Relaxed structures from a DFT study of a Si dangling bond (backed by one Ge, one O and one Si) near the interface of SiO2 on Si0.5Ge0.5(001) strained to Si

They can include metastable forms and reference structures, such as a clean host or a free molecule. Learned potentials proposed many of the starting structures, and made any amorphous part.

A reaction's end (Ge44H7O69Si89, charge +1), relaxed in r2SCAN:
209
Lattice="10.8886 0 0 0 10.8886 0 0.5626 0.159 30.5215" pbc="T T T"
O 2.87 8.163 0.13
O 8.375 2.672 0.24
Si 1.693 7.095 0.582
Si 3.943 9.318 0.627
Si 4.437 4.222 0.706
Si 1.263 1.2 0.833
Si 7.3 1.532 0.756
Si 9.432 3.793 0.839
Si 7.509 7.368 0.758
Si 9.157 9.118 0.76
Si 2.781 5.415 1.892
Ge 5.623 8.233 1.948
Ge 5.726 2.774 2.047
Si 8.306 5.506 1.994
Ge 0.144 8.226 1.973
Si 2.829 10.858 2.038
Si 8.277 10.822 2.134
Ge 0.041 2.639 2.228
Ge 4.213 6.772 3.325
Ge 4.214 1.391 3.387
Si 1.529 4.071 3.411
Ge 9.709 6.79 3.437
Si 7.015 4.166 3.473
Si 1.482 9.542 3.453
Si 6.875 9.553 3.496
Ge 9.588 1.252 3.61
Si 2.882 2.765 4.812
Ge 5.554 5.43 4.846
Si 2.872 8.172 4.763
Si 8.304 8.191 4.805
Si 8.296 2.769 4.879
Ge 0.166 5.396 4.862
Ge 5.535 10.896 4.89
Ge 0.142 10.804 4.953
Ge 1.544 1.38 6.245
Ge 1.564 6.812 6.231
Ge 6.974 6.824 6.234
Si 4.151 9.509 6.234
Ge 6.951 1.397 6.276
Si 4.191 4.085 6.255
Si 9.657 4.066 6.27
Si 9.606 9.479 6.291
Si 8.298 5.409 7.633
Ge 5.575 8.211 7.646
Si 2.837 10.851 7.644
Ge 0.152 2.742 7.68
Ge 5.573 2.774 7.681
Si 2.866 5.422 7.659
Ge 0.144 8.165 7.659
Si 8.287 10.865 7.66
Ge 4.173 1.354 9.035
Ge 9.646 6.762 9.049
Ge 9.631 1.346 9.081
Si 1.543 4.08 9.068
Si 6.982 4.097 9.074
Ge 4.203 6.807 9.073
Si 1.507 9.527 9.061
Si 6.945 9.547 9.066
Si 8.296 8.169 10.407
Si 2.881 2.744 10.461
Si 8.302 2.755 10.484
Ge 5.602 5.419 10.487
Ge 11.031 5.38 10.469
Si 2.853 8.208 10.463
Ge 11.023 10.842 10.491
Ge 5.55 10.89 10.462
Si 9.593 9.479 11.829
Ge 1.558 1.357 11.87
Ge 6.911 1.404 11.886
Si 4.219 4.07 11.878
Si 9.661 4.064 11.897
Ge 1.539 6.779 11.856
Ge 7.005 6.816 11.882
Si 4.168 9.57 11.869
Ge 10.957 8.114 13.218
Ge 5.585 8.245 13.212
Si 8.215 10.804 13.182
Ge 11.066 2.726 13.279
Si 2.908 5.413 13.264
Si 8.341 5.415 13.297
Si 2.864 10.887 13.334
Ge 5.559 2.794 13.384
Ge 9.598 1.245 14.512
Ge 4.268 6.848 14.633
Si 1.457 9.439 14.562
Si 1.592 4.075 14.663
Si 6.914 9.54 14.682
Ge 4.173 1.393 14.834
Si 7.019 4.146 14.752
Ge 9.644 6.777 14.769
Si 10.936 10.719 15.865
Si 8.373 2.657 15.977
Si 2.803 8.165 15.973
Ge 11.129 5.384 16.102
Ge 5.817 5.708 16.128
Si 8.273 8.238 16.085
Si 3.025 2.994 16.226
Ge 5.616 10.884 16.19
O 1.088 0.895 16.551
Si 10.081 3.604 17.254
Si 7.316 1.161 17.432
Si 4.236 4.598 17.367
Si 1.834 6.577 17.401
Si 3.975 9.597 17.369
Si 9.445 9.753 17.38
Si 0.808 1.996 17.71
O 2.302 2.648 17.715
Ge 6.954 7.18 17.773
O 3.072 5.632 17.916
O 8.414 10.925 17.922
H 3.06 10.547 18.061
O 5.019 3.966 18.646
H 9.66 3.99 18.612
O 6.812 2 18.739
O 1.122 7.208 18.722
O 10.002 8.958 18.706
Si 5.35 8.548 18.889
O 11.221 1.175 19.022
Si 6.332 3.401 19.392
O 7.557 4.473 19.418
O 9.608 6.407 19.469
Si 10.647 7.663 19.451
Si 8.025 6.024 19.648
O 5.951 9.844 19.727
O 4.784 7.515 20.043
Si 10.938 1.223 20.608
O 5.87 3.115 20.9
O 11.054 8.126 20.947
O 9.349 1.168 20.979
O 0.686 2.6 21.133
O 7.752 6.326 21.237
Si 5.656 10.405 21.222
O 0.722 10.772 21.243
O 4.667 0.79 21.284
O 3.274 2.969 21.512
Si 4.582 7.669 21.647
Si 4.732 2.342 21.739
O 7.056 10.886 21.846
O 1.604 4.967 21.867
Si 10.954 9.437 21.889
Si 1.788 3.347 22.034
O 3.053 7.273 21.993
Si 8.611 0.253 22.105
O 4.949 9.199 22.054
O 9.377 9.716 22.159
O 5.533 6.675 22.49
Si 7.032 6.109 22.675
Si 2.338 6.068 22.794
O 7.005 4.552 23.148
O 5.221 2.522 23.279
O 0.816 9.161 23.286
O 8.745 0.986 23.536
O 1.506 2.837 23.542
O 3.481 5.236 23.594
O 1.346 6.67 23.915
O 7.734 6.961 23.866
Si 6.219 3.498 24.101
H 1.979 3.242 24.275
Si 0.693 8.047 24.442
O 10.048 7.748 24.77
Si 8.109 1.215 24.989
O 7.214 2.564 24.971
Si 3.936 5.131 25.123
O 5.347 4.359 25.171
Si 8.611 7.213 25.195
O 7.218 10.804 25.428
O 2.765 4.233 25.815
O 4.064 6.583 25.809
O 1.41 8.576 25.775
O 9.345 1.44 26.012
O 8.753 5.807 26.014
O 7.977 8.349 26.175
O 5.461 8.836 26.201
H 2.841 10.592 26.347
Si 6.913 9.545 26.406
O 0.792 2.682 26.653
Si 4.567 7.668 26.897
Si 2.168 9.42 26.917
Si 10.182 2.233 27.128
Si 2.06 3.567 27.094
O 9.394 3.61 27.491
Si 9.024 5.192 27.481
O 3.285 8.405 27.561
O 3.178 2.606 27.797
O 5.39 4.148 27.918
O 6.951 10.145 27.926
O 5.44 6.834 28.003
O 1.1 9.933 28.028
O 1.689 4.73 28.141
O 5.453 1.448 28.247
O 10.252 6.022 28.169
O 10.381 1.192 28.363
Si 4.648 2.814 28.39
O 7.669 5.381 28.35
Si 6.088 5.476 28.581
Si 6.212 0.203 28.997
Si 11.066 10.775 29.047
Si 0.624 5.525 29.062
O 9.964 9.792 29.72
O 1.438 6.727 29.774
H 7.762 7.305 29.848
O 5.111 10.237 29.822
O 7.287 0.903 29.968
O 4.372 3.163 30.051
O 10.938 4.477 30.14
O 5.777 5.362 30.178
O 1.086 0.381 30.293
H 2.354 2.425 30.426
H 3.487 2.723 30.352

A reaction's end (Ge44H7O69Si89, charge +1), relaxed in r2SCAN:
209
Lattice="10.8886 0 0 0 10.8886 0 0.5626 0.159 30.5215" pbc="T T T"
O 2.854 8.167 0.117
O 8.38 2.677 0.217
Si 1.68 7.1 0.588
Si 3.933 9.318 0.615
Si 7.272 1.564 0.739
Si 4.412 4.17 0.696
Si 7.494 7.348 0.743
Si 9.126 9.104 0.738
Si 1.275 1.205 0.763
Si 9.452 3.788 0.807
Si 2.783 5.411 1.878
Ge 5.617 8.229 1.931
Si 8.325 5.504 1.975
Ge 0.132 8.246 1.962
Si 2.835 10.88 2.004
Ge 5.745 2.811 2.077
Si 8.258 10.828 2.09
Ge 0.084 2.654 2.183
Ge 4.203 6.775 3.308
Ge 4.224 1.402 3.369
Si 1.531 4.09 3.404
Ge 9.712 6.799 3.424
Si 1.486 9.566 3.428
Si 7.045 4.18 3.48
Si 6.87 9.56 3.474
Ge 9.599 1.262 3.551
Si 2.874 8.188 4.742
Si 2.886 2.773 4.795
Ge 5.562 5.447 4.83
Si 8.301 8.2 4.787
Si 8.326 2.773 4.862
Ge 0.166 5.406 4.854
Ge 0.14 10.821 4.925
Ge 5.533 10.901 4.873
Ge 1.544 1.391 6.227
Ge 6.963 1.402 6.249
Si 4.199 4.093 6.236
Ge 1.569 6.826 6.214
Ge 6.974 6.837 6.225
Si 4.153 9.517 6.221
Si 9.667 4.073 6.265
Si 9.61 9.49 6.268
Si 2.873 5.431 7.64
Si 8.299 5.416 7.62
Ge 0.147 8.176 7.641
Ge 5.576 8.221 7.637
Si 2.836 10.86 7.628
Si 8.291 10.872 7.643
Ge 0.162 2.751 7.673
Ge 5.585 2.779 7.659
Ge 4.18 1.362 9.016
Ge 9.65 6.771 9.032
Si 1.509 9.534 9.048
Ge 9.635 1.353 9.068
Si 1.552 4.09 9.056
Si 6.985 4.103 9.061
Ge 4.205 6.814 9.062
Si 6.95 9.557 9.054
Si 2.889 2.751 10.447
Si 8.301 8.175 10.394
Ge 5.553 10.898 10.45
Si 8.306 2.76 10.472
Ge 5.604 5.423 10.475
Ge 11.035 5.389 10.455
Si 2.854 8.214 10.452
Ge 11.025 10.848 10.48
Ge 1.54 6.786 11.848
Si 9.596 9.484 11.819
Ge 1.564 1.363 11.854
Ge 6.914 1.409 11.877
Si 4.223 4.075 11.87
Si 9.666 4.07 11.884
Ge 7.009 6.821 11.869
Si 4.171 9.575 11.858
Ge 10.958 8.121 13.214
Ge 5.589 8.249 13.201
Si 8.219 10.809 13.174
Ge 11.072 2.731 13.264
Si 2.911 5.418 13.255
Si 8.344 5.42 13.286
Si 2.867 10.892 13.323
Ge 5.561 2.797 13.378
Ge 9.608 1.248 14.5
Ge 4.274 6.851 14.624
Si 1.462 9.446 14.556
Si 1.596 4.078 14.654
Si 7.024 4.15 14.742
Si 6.915 9.543 14.675
Ge 4.174 1.394 14.828
Ge 9.642 6.78 14.764
Si 10.937 10.721 15.863
Si 8.378 2.657 15.96
Si 2.809 8.169 15.965
Ge 11.13 5.383 16.092
Ge 5.819 5.707 16.122
Si 8.265 8.238 16.084
Si 3.027 2.996 16.221
Ge 5.617 10.884 16.187
O 1.083 0.889 16.572
Si 10.079 3.606 17.246
Si 7.322 1.165 17.418
Si 4.24 4.597 17.364
Si 1.839 6.577 17.385
Si 3.976 9.599 17.37
Si 9.443 9.752 17.373
Si 0.808 2.003 17.716
O 2.301 2.656 17.711
Ge 6.938 7.187 17.777
O 3.076 5.633 17.909
O 8.417 10.929 17.919
H 3.056 10.552 18.053
H 9.644 3.994 18.6
O 6.822 2.012 18.723
O 5.02 3.975 18.654
O 1.125 7.209 18.706
O 10.005 8.961 18.702
Si 5.327 8.544 18.91
O 11.236 1.204 19.048
Si 6.334 3.401 19.391
O 7.551 4.481 19.446
Si 10.65 7.66 19.434
O 9.61 6.404 19.451
Si 8.024 6.036 19.638
O 5.927 9.831 19.767
O 4.739 7.512 20.06
Si 10.935 1.21 20.628
O 5.873 3.077 20.894
O 11.065 8.107 20.935
O 9.342 1.137 20.982
O 0.664 2.577 21.207
O 7.763 6.375 21.226
O 0.721 10.753 21.247
Si 5.651 10.373 21.271
O 4.669 0.763 21.368
O 3.279 2.951 21.515
Si 4.568 7.632 21.669
Si 4.74 2.332 21.757
O 1.597 4.925 21.947
Si 10.96 9.41 21.882
O 7.058 10.851 21.886
Si 8.619 0.217 22.114
Si 1.802 3.305 22.074
O 3.052 7.223 22.058
O 4.952 9.155 22.097
O 9.382 9.68 22.156
O 5.525 6.612 22.48
Si 7.049 6.113 22.656
Si 2.329 6.03 22.869
O 7.08 4.545 23.099
O 5.222 2.577 23.295
O 0.822 9.128 23.28
O 8.787 0.949 23.545
O 1.585 2.766 23.59
O 3.452 5.187 23.689
O 7.709 6.974 23.866
O 1.333 6.648 23.978
Si 6.28 3.526 24.076
H 2.246 3.003 24.243
Si 0.673 8.042 24.457
O 10.023 7.757 24.773
O 7.258 2.569 24.936
Si 8.121 1.202 24.98
O 5.473 4.442 25.154
Si 4.013 5.104 25.182
Si 8.582 7.229 25.199
O 7.197 10.81 25.403
O 1.371 8.598 25.791
O 2.987 4.052 25.931
O 4.03 6.553 25.877
O 9.338 1.425 26.032
O 8.721 5.826 26.022
O 7.949 8.37 26.176
O 5.432 8.838 26.191
H 2.813 10.611 26.343
Si 6.879 9.564 26.396
O 0.788 2.681 26.666
Si 4.544 7.685 26.92
Si 2.141 9.441 26.924
Si 10.158 2.238 27.143
Si 1.988 3.643 27.091
O 9.398 3.633 27.475
Si 8.957 5.202 27.49
O 3.259 8.431 27.563
O 5.221 4.202 27.927
O 6.901 10.204 27.897
O 1.577 4.887 27.989
O 5.421 6.879 28.036
O 1.089 9.971 28.039
O 3.001 2.676 28.116
O 5.33 1.468 28.215
O 10.128 6.07 28.234
O 7.574 5.31 28.316
O 10.385 1.217 28.386
Si 4.661 2.863 28.605
Si 6.01 5.491 28.611
Si 6.151 0.247 28.977
H 2.533 2.387 28.99
Si 0.552 5.584 29.053
Si 11.017 10.764 29.067
O 9.901 9.763 29.677
O 1.395 6.749 29.777
H 7.753 7.278 29.832
O 5.085 10.241 29.8
O 7.212 0.996 29.925
O 10.961 4.439 30.078
H 2.357 2.321 30.248
O 4.481 3.11 30.174
O 5.741 5.393 30.206
O 0.983 0.325 30.363

A reaction's end (Ge44H7O69Si89, charge +1), relaxed in r2SCAN:
209
Lattice="10.8886 0 0 0 10.8886 0 0.5626 0.159 30.5215" pbc="T T T"
O 2.853 8.138 0.128
O 8.359 2.652 0.247
Si 4.346 4.095 0.615
Si 1.678 7.064 0.574
Si 3.958 9.265 0.601
Si 7.529 7.361 0.734
Si 7.263 1.523 0.757
Si 9.392 3.8 0.813
Si 9.177 9.128 0.764
Si 1.207 1.05 1.033
Si 2.786 5.379 1.861
Ge 5.638 8.202 1.933
Ge 5.702 2.783 2.034
Si 8.297 5.504 1.999
Ge 0.149 8.211 1.978
Si 2.911 10.805 2.071
Si 8.262 10.816 2.125
Ge 0.046 2.686 2.22
Ge 4.203 6.748 3.298
Ge 4.245 1.397 3.408
Si 1.548 4.089 3.422
Ge 9.707 6.782 3.441
Si 6.997 4.158 3.462
Si 1.475 9.526 3.465
Si 6.871 9.536 3.491
Ge 9.586 1.242 3.593
Si 2.883 2.756 4.818
Ge 5.546 5.428 4.838
Si 2.89 8.157 4.759
Si 8.3 8.182 4.805
Si 8.3 2.777 4.865
Ge 0.166 5.393 4.869
Ge 5.544 10.88 4.898
Ge 0.144 10.807 4.953
Ge 1.569 6.81 6.231
Ge 6.968 6.815 6.232
Si 4.156 9.499 6.238
Ge 1.546 1.378 6.251
Ge 6.968 1.39 6.268
Si 4.195 4.081 6.255
Si 9.657 4.061 6.271
Si 9.605 9.473 6.286
Si 8.296 5.404 7.632
Si 2.84 10.844 7.644
Ge 0.151 2.739 7.683
Ge 5.584 2.767 7.674
Si 2.87 5.418 7.66
Ge 0.148 8.164 7.656
Ge 5.577 8.203 7.65
Si 8.294 10.861 7.661
Ge 4.18 1.35 9.03
Ge 9.647 6.759 9.043
Ge 9.634 1.341 9.085
Si 1.544 4.079 9.068
Si 6.984 4.092 9.074
Ge 4.205 6.802 9.077
Si 1.509 9.523 9.062
Si 6.948 9.544 9.065
Si 8.3 8.166 10.405
Si 2.887 2.742 10.457
Si 8.304 2.751 10.486
Ge 5.604 5.414 10.488
Ge 11.032 5.379 10.468
Si 2.854 8.204 10.465
Ge 11.026 10.838 10.494
Ge 5.553 10.887 10.461
Si 9.595 9.476 11.829
Ge 1.563 1.356 11.867
Ge 6.912 1.402 11.887
Si 4.221 4.067 11.88
Si 9.663 4.062 11.897
Ge 1.539 6.777 11.858
Ge 7.009 6.814 11.881
Si 4.17 9.567 11.869
Ge 10.958 8.112 13.221
Ge 5.588 8.242 13.211
Si 8.218 10.802 13.181
Ge 11.07 2.725 13.277
Si 2.91 5.41 13.265
Si 8.343 5.414 13.298
Si 2.867 10.886 13.333
Ge 5.561 2.792 13.386
Ge 9.602 1.243 14.509
Ge 4.271 6.845 14.633
Si 1.46 9.439 14.562
Si 1.593 4.073 14.666
Si 6.917 9.538 14.681
Ge 4.174 1.392 14.834
Si 7.022 4.146 14.754
Ge 9.644 6.774 14.773
Si 10.938 10.718 15.866
Si 8.378 2.656 15.974
Si 2.806 8.165 15.972
Ge 11.131 5.381 16.105
Ge 5.819 5.708 16.129
Si 8.272 8.237 16.087
Si 3.026 2.991 16.229
Ge 5.619 10.884 16.187
O 1.087 0.894 16.555
Si 10.084 3.601 17.257
Si 7.319 1.163 17.43
Si 4.238 4.596 17.369
Si 1.836 6.578 17.402
Si 3.977 9.601 17.365
Si 9.446 9.752 17.38
Si 0.809 1.991 17.718
O 2.303 2.645 17.718
Ge 6.951 7.184 17.776
O 3.073 5.63 17.915
O 8.416 10.925 17.92
H 3.059 10.555 18.048
O 5.022 3.967 18.648
H 9.657 3.99 18.612
O 6.816 2.004 18.733
O 1.124 7.21 18.72
O 10.006 8.959 18.704
Si 5.347 8.557 18.892
O 11.223 1.17 19.029
Si 6.337 3.404 19.393
O 7.56 4.478 19.413
O 9.61 6.408 19.462
Si 10.649 7.665 19.451
Si 8.027 6.028 19.648
O 5.949 9.851 19.729
O 4.77 7.526 20.039
Si 10.944 1.222 20.619
O 5.881 3.115 20.9
O 11.055 8.127 20.947
O 9.355 1.173 20.991
O 0.698 2.6 21.132
O 7.754 6.336 21.233
Si 5.657 10.412 21.228
O 4.67 0.797 21.291
O 0.724 10.769 21.254
O 3.284 2.982 21.504
Si 4.575 7.674 21.645
Si 4.738 2.351 21.743
O 7.058 10.893 21.848
O 1.604 4.969 21.879
Si 10.951 9.433 21.895
Si 1.799 3.349 22.037
O 3.049 7.277 21.996
Si 8.614 0.254 22.114
O 4.948 9.203 22.054
O 9.373 9.713 22.154
O 5.529 6.675 22.475
Si 7.029 6.12 22.67
Si 2.344 6.068 22.805
O 7.014 4.564 23.142
O 5.226 2.538 23.281
O 0.801 9.151 23.297
O 8.754 0.975 23.549
O 1.525 2.825 23.54
O 3.493 5.237 23.594
O 1.361 6.671 23.931
O 7.72 6.987 23.856
Si 6.227 3.513 24.102
H 1.994 3.227 24.277
Si 0.684 8.037 24.454
O 10.044 7.71 24.776
Si 8.099 1.215 24.994
O 7.228 2.578 24.96
Si 3.941 5.13 25.128
O 5.364 4.38 25.17
Si 8.589 7.22 25.195
O 7.189 10.813 25.418
O 2.771 4.226 25.806
O 4.052 6.586 25.808
O 1.379 8.585 25.793
O 9.322 1.425 26.04
O 8.681 5.812 26.014
O 7.982 8.377 26.166
O 5.46 8.823 26.208
H 2.868 10.58 26.292
Si 6.9 9.557 26.404
O 0.768 2.702 26.605
Si 4.562 7.658 26.905
Si 2.186 9.433 26.898
Si 10.174 2.256 27.115
Si 2.04 3.574 27.079
O 9.381 3.627 27.482
Si 8.961 5.198 27.48
O 3.281 8.41 27.558
O 3.112 2.605 27.814
O 5.292 4.125 27.934
O 6.938 10.167 27.918
O 5.412 6.816 28.017
O 1.147 9.992 28.021
O 1.607 4.768 28.076
O 10.177 6.064 28.162
O 5.377 1.434 28.258
O 10.414 1.244 28.376
O 7.608 5.337 28.355
Si 4.556 2.798 28.507
Si 6.019 5.428 28.592
Si 6.171 0.216 28.984
Si 0.565 5.555 29.022
Si 11.12 10.834 29.035
O 1.395 6.727 29.769
H 7.781 7.284 29.828
O 10.053 9.856 29.757
O 5.106 10.194 29.808
O 7.249 0.897 29.972
H 1.559 3.03 30.048
H 2.3 2.955 30.039
O 4.332 3.078 30.108
O 10.854 4.511 30.102
O 1.2 0.484 30.25
O 5.724 5.337 30.196

A reaction's end (Ge44H7O69Si89, charge +1), relaxed in r2SCAN:
209
Lattice="10.8886 0 0 0 10.8886 0 0.5626 0.159 30.5215" pbc="T T T"
O 2.855 8.156 0.138
O 8.387 2.661 0.251
Si 4.361 4.127 0.636
Si 1.7 7.086 0.628
Si 3.933 9.322 0.616
Si 1.275 1.259 0.739
Si 7.26 1.53 0.745
Si 7.48 7.369 0.718
Si 9.135 9.108 0.729
Si 9.405 3.729 0.963
Si 2.792 5.384 1.894
Ge 5.606 8.223 1.942
Si 2.829 0.02 1.986
Ge 5.714 2.797 2.036
Si 8.318 5.545 1.969
Ge 0.13 8.247 1.963
Si 8.255 10.809 2.104
Ge 0.075 2.588 2.285
Ge 4.205 6.758 3.317
Ge 4.226 1.395 3.371
Si 1.528 4.086 3.429
Si 7.036 4.155 3.445
Ge 9.722 6.803 3.435
Si 1.493 9.576 3.415
Si 6.866 9.543 3.485
Ge 9.561 1.213 3.613
Si 2.873 8.185 4.736
Si 2.891 2.761 4.806
Ge 5.573 5.43 4.826
Si 8.3 8.191 4.799
Si 8.302 2.765 4.873
Ge 0.162 5.401 4.871
Ge 0.149 10.793 4.949
Ge 5.53 10.893 4.878
Ge 1.545 1.383 6.236
Si 4.205 4.084 6.24
Ge 1.568 6.829 6.218
Ge 6.975 6.823 6.231
Si 4.15 9.509 6.224
Ge 6.948 1.395 6.265
Si 9.656 4.064 6.27
Si 9.609 9.473 6.286
Si 2.875 5.429 7.639
Si 8.297 5.407 7.631
Ge 5.573 8.212 7.638
Si 2.836 10.851 7.636
Si 8.29 10.867 7.649
Ge 0.157 2.743 7.676
Ge 5.576 2.772 7.676
Ge 0.146 8.164 7.659
Ge 4.174 1.353 9.028
Ge 9.649 6.759 9.045
Ge 9.633 1.347 9.075
Si 1.552 4.086 9.055
Si 6.982 4.095 9.072
Ge 4.205 6.808 9.068
Si 1.509 9.528 9.058
Si 6.948 9.548 9.057
Si 8.299 8.17 10.4
Si 2.885 2.747 10.453
Si 8.306 2.754 10.481
Ge 5.603 5.42 10.483
Ge 11.039 5.38 10.463
Si 2.855 8.209 10.46
Ge 11.025 10.844 10.489
Ge 5.553 10.89 10.455
Si 9.595 9.479 11.825
Ge 1.562 1.361 11.864
Ge 6.914 1.404 11.882
Si 4.222 4.07 11.876
Si 9.667 4.064 11.892
Ge 1.543 6.78 11.854
Ge 7.009 6.818 11.877
Si 4.172 9.57 11.865
Ge 10.961 8.116 13.216
Ge 5.589 8.247 13.21
Si 8.217 10.804 13.179
Ge 11.071 2.728 13.276
Si 2.913 5.414 13.263
Si 8.346 5.417 13.292
Si 2.869 10.89 13.329
Ge 5.563 2.794 13.382
Ge 9.604 1.245 14.506
Ge 4.276 6.848 14.633
Si 1.464 9.441 14.559
Si 1.597 4.077 14.662
Si 7.025 4.149 14.748
Si 6.917 9.54 14.683
Ge 4.177 1.393 14.834
Ge 9.647 6.779 14.767
Si 10.94 10.721 15.862
Si 8.379 2.657 15.969
Si 2.81 8.167 15.971
Ge 11.134 5.385 16.1
Ge 5.827 5.711 16.13
Si 8.277 8.239 16.087
Si 3.031 2.996 16.227
Ge 5.62 10.884 16.192
O 1.09 0.9 16.549
Si 10.083 3.607 17.25
Si 7.324 1.166 17.429
Si 4.245 4.6 17.368
Si 1.84 6.578 17.398
Si 3.981 9.595 17.373
Si 9.451 9.755 17.378
Si 0.81 1.999 17.708
O 2.304 2.651 17.714
Ge 6.962 7.182 17.783
O 3.079 5.634 17.915
O 8.42 10.928 17.921
H 3.062 10.546 18.06
H 9.653 3.996 18.605
O 6.827 2.012 18.734
O 5.03 3.974 18.65
O 1.129 7.21 18.719
O 10.01 8.961 18.704
Si 5.355 8.549 18.899
O 11.224 1.177 19.021
Si 6.342 3.406 19.397
O 7.563 4.482 19.441
O 9.618 6.412 19.479
Si 10.657 7.669 19.451
Si 8.035 6.033 19.667
O 5.95 9.85 19.734
O 4.8 7.516 20.06
Si 10.942 1.235 20.607
O 5.877 3.103 20.9
O 11.073 8.138 20.944
O 9.354 1.182 20.979
O 0.688 2.618 21.121
Si 5.66 10.412 21.231
O 0.726 10.787 21.249
O 4.66 0.788 21.297
O 7.774 6.341 21.259
O 3.278 2.981 21.495
Si 4.729 2.345 21.738
Si 4.601 7.67 21.664
O 7.059 10.907 21.845
O 1.609 4.98 21.873
Si 10.958 9.447 21.884
Si 1.794 3.358 22.024
O 3.071 7.279 22.012
Si 8.618 0.26 22.101
O 4.969 9.2 22.069
O 9.376 9.719 22.139
O 5.554 6.678 22.511
Si 7.05 6.102 22.693
Si 2.345 6.075 22.807
O 7.023 4.535 23.128
O 5.207 2.535 23.281
O 0.808 9.172 23.289
O 8.764 0.978 23.539
O 1.518 2.834 23.528
O 3.483 5.235 23.603
O 1.35 6.683 23.923
O 7.744 6.915 23.917
Si 6.226 3.498 24.093
H 2.024 3.21 24.254
Si 0.69 8.059 24.445
O 10.046 7.758 24.783
Si 8.095 1.196 24.979
O 7.217 2.555 24.956
Si 3.95 5.116 25.13
O 5.383 4.389 25.16
Si 8.62 7.216 25.238
O 7.196 10.783 25.386
O 2.801 4.164 25.794
O 4.026 6.564 25.83
O 1.395 8.597 25.783
O 9.31 1.408 26.034
O 8.817 5.84 26.104
O 7.97 8.358 26.196
O 5.447 8.816 26.185
H 2.837 10.61 26.348
Si 6.888 9.549 26.396
O 0.755 2.681 26.604
Si 4.55 7.661 26.899
Si 2.168 9.438 26.92
Si 10.166 2.213 27.121
Si 2.04 3.538 27.056
O 9.387 3.588 27.52
Si 8.946 5.147 27.55
O 3.273 8.412 27.559
O 3.061 2.603 27.884
O 5.208 4.16 27.924
O 6.91 10.193 27.893
O 1.602 4.785 28.01
O 5.413 6.839 28.01
O 1.112 9.942 28.048
O 5.354 1.459 28.256
O 7.553 5.282 28.334
O 10.406 1.203 28.374
O 10.102 5.944 28.427
Si 4.528 2.815 28.537
Si 5.973 5.438 28.591
Si 6.159 0.24 28.973
Si 0.639 5.542 29.028
Si 11.053 10.765 29.06
O 9.932 9.765 29.679
O 1.424 6.679 29.819
H 7.733 7.277 29.814
O 5.115 10.209 29.808
O 7.255 0.936 29.936
O 4.373 3.113 30.127
O 11.148 4.272 30.145
H 0.987 3.601 30.196
O 5.706 5.377 30.196
H 2.244 2.458 30.269
O 1.001 0.34 30.364
